Relaxed structures: In0.4375Ga0.5625Sb/In0.5Al0.5As0.3125Sb0.6875 on In0.375Al0.625Sb(001)

Each layer is strained to the substrate's lattice, and an alloy is one quasirandom cell.

Bulk In0.4375Ga0.5625Sb, strained in its (001) plane (9 Ga, 7 In and 16 Sb atoms), relaxed in r2SCAN+rVV10:
32
Lattice="8.9095 0 0 0 8.9095 0 0 0 12.5591" pbc="T T T"
Ga 4.49 4.487 0.842
In 8.875 4.495 0.83
In 8.877 8.87 0.832
Ga 4.493 8.873 0.853
Sb 2.326 4.555 2.354
Sb 2.314 8.803 2.38
Sb 6.6 0 2.486
Sb 6.583 4.456 2.459
In 2.271 2.239 3.947
Ga 2.28 6.662 3.945
Ga 6.629 2.246 3.958
Ga 6.638 6.666 3.952
Sb 0.003 6.601 5.368
Sb 8.806 2.316 5.469
Sb 4.459 6.68 5.494
Sb 4.552 2.226 5.595
Ga 4.483 4.486 7.017
Ga 8.872 4.493 6.999
Ga 4.491 8.876 7.019
In 8.875 8.88 7.018
Sb 2.233 4.458 8.443
Sb 2.333 0.004 8.527
Sb 6.665 4.554 8.552
Sb 6.576 8.81 8.638
In 6.625 2.248 10.183
In 2.294 2.253 10.181
In 2.283 6.663 10.177
Ga 6.62 6.66 10.176
Sb 8.805 6.683 11.654
Sb 0.006 2.227 11.771
Sb 4.555 6.668 11.858
Sb 4.46 2.235 11.971

Bulk In0.5Al0.5As0.3125Sb0.6875, strained in its (001) plane (8 Al, 5 As, 8 In and 11 Sb atoms), relaxed in r2SCAN+rVV10:
32
Lattice="8.9095 0 0 0 8.9095 0 0 0 12.1459" pbc="T T T"
Al 0.043 4.473 0.834
Al 4.415 4.484 0.865
In 0.141 8.886 0.878
Al 4.291 8.873 0.948
Sb 6.702 4.552 2.266
Sb 2.211 4.448 2.383
Sb 6.607 8.83 2.351
As 2.303 0.02 2.477
Al 2.161 6.77 3.766
Al 2.242 2.162 3.852
In 6.654 2.274 3.913
Al 6.781 6.658 3.871
As 0.049 6.687 5.12
As 0.134 2.227 5.197
Sb 4.431 6.589 5.213
As 4.302 2.333 5.291
In 0.054 8.894 6.628
In 4.414 0.075 6.699
Al 4.303 4.379 6.741
In 0.133 4.473 6.677
Sb 6.591 4.428 8.157
Sb 6.704 0.018 8.263
As 2.323 4.531 8.252
Sb 2.216 8.822 8.388
In 2.257 2.351 9.804
Al 2.268 6.529 9.766
In 6.654 2.247 9.916
In 6.639 6.655 9.879
Sb 0.124 6.579 11.366
Sb 0.036 2.317 11.481
Sb 4.318 6.682 11.488
Sb 4.413 2.214 11.604

A superlattice of the two layers (14 Al, 9 As, 14 Ga, 20 In and 39 Sb atoms), relaxed in r2SCAN:
96
Lattice="8.9095 0 0 0 8.9095 0 0 0 37.0704" pbc="T T T"
In 0.028 4.464 0.649
Ga 4.43 4.367 0.741
In 0.002 8.892 0.709
Ga 4.458 0.054 0.815
Sb 6.604 4.423 2.287
Sb 2.308 4.518 2.304
Sb 2.294 8.831 2.349
Sb 6.62 0.026 2.376
Ga 6.64 6.651 3.816
In 2.242 2.238 3.938
Ga 6.656 2.256 3.878
Ga 2.275 6.657 3.873
Sb 8.897 6.595 5.299
Sb 4.473 6.673 5.413
Sb 4.567 2.23 5.53
Sb 8.787 2.318 5.459
Ga 4.489 4.488 6.971
Ga 8.863 4.505 6.973
Ga 4.501 8.872 6.967
In 8.867 8.864 6.988
Sb 2.235 4.464 8.418
Sb 2.337 0 8.503
Sb 6.659 4.559 8.538
Sb 6.571 8.805 8.624
In 6.624 2.25 10.179
In 2.293 2.258 10.177
In 2.279 6.661 10.18
Ga 6.611 6.658 10.18
Sb 8.795 6.676 11.676
Sb 0 2.238 11.789
Sb 4.554 6.664 11.876
Sb 4.464 2.247 11.986
In 8.848 4.496 13.445
Ga 4.49 8.876 13.427
In 8.863 8.873 13.416
Ga 4.499 4.493 13.453
Sb 2.32 4.569 14.956
Sb 2.314 8.805 14.952
Sb 6.583 0.001 15.087
Sb 6.569 4.464 15.135
In 2.286 2.234 16.524
Ga 2.274 6.686 16.55
Ga 6.597 2.209 16.62
Ga 6.616 6.712 16.628
Sb 0.026 6.651 18.019
Sb 8.837 2.282 18.06
Sb 4.404 6.726 18.177
Sb 4.498 2.2 18.274
Al 0.011 4.467 19.57
In 0.089 0.012 19.723
Al 4.436 4.492 19.667
Al 4.331 8.891 19.811
Sb 2.191 4.447 21.145
Sb 6.714 4.559 21.093
As 2.292 0.036 21.289
Sb 6.605 8.842 21.257
Al 2.152 6.767 22.578
Al 2.239 2.18 22.685
Al 6.788 6.648 22.735
In 6.659 2.299 22.784
As 0.06 6.685 23.98
As 0.146 2.239 24.065
Sb 4.418 6.583 24.061
As 4.292 2.345 24.154
In 0.062 8.897 25.503
In 4.409 0.073 25.57
Al 4.298 4.385 25.621
In 0.138 4.479 25.56
Sb 6.592 4.431 27.049
As 2.325 4.534 27.147
Sb 6.707 0.018 27.154
Sb 2.218 8.822 27.285
In 2.259 2.357 28.714
Al 2.27 6.524 28.676
In 6.665 2.251 28.828
In 6.65 6.653 28.793
Sb 0.138 6.558 30.304
Sb 0.048 2.332 30.418
Sb 4.318 6.669 30.407
Sb 4.415 2.217 30.523
In 0.165 8.882 31.946
Al 0.059 4.469 31.969
Al 4.421 4.479 31.958
Al 4.288 8.867 32.008
Sb 6.692 4.538 33.394
Sb 6.612 8.816 33.379
Sb 2.247 4.438 33.539
As 2.319 0.008 33.573
Al 2.182 6.782 34.916
Al 2.279 2.123 35.01
In 6.642 2.21 35
Al 6.776 6.691 34.954
As 0.023 6.711 36.216
As 0.114 2.192 36.289
Sb 4.476 6.693 36.4
As 4.358 2.188 36.485
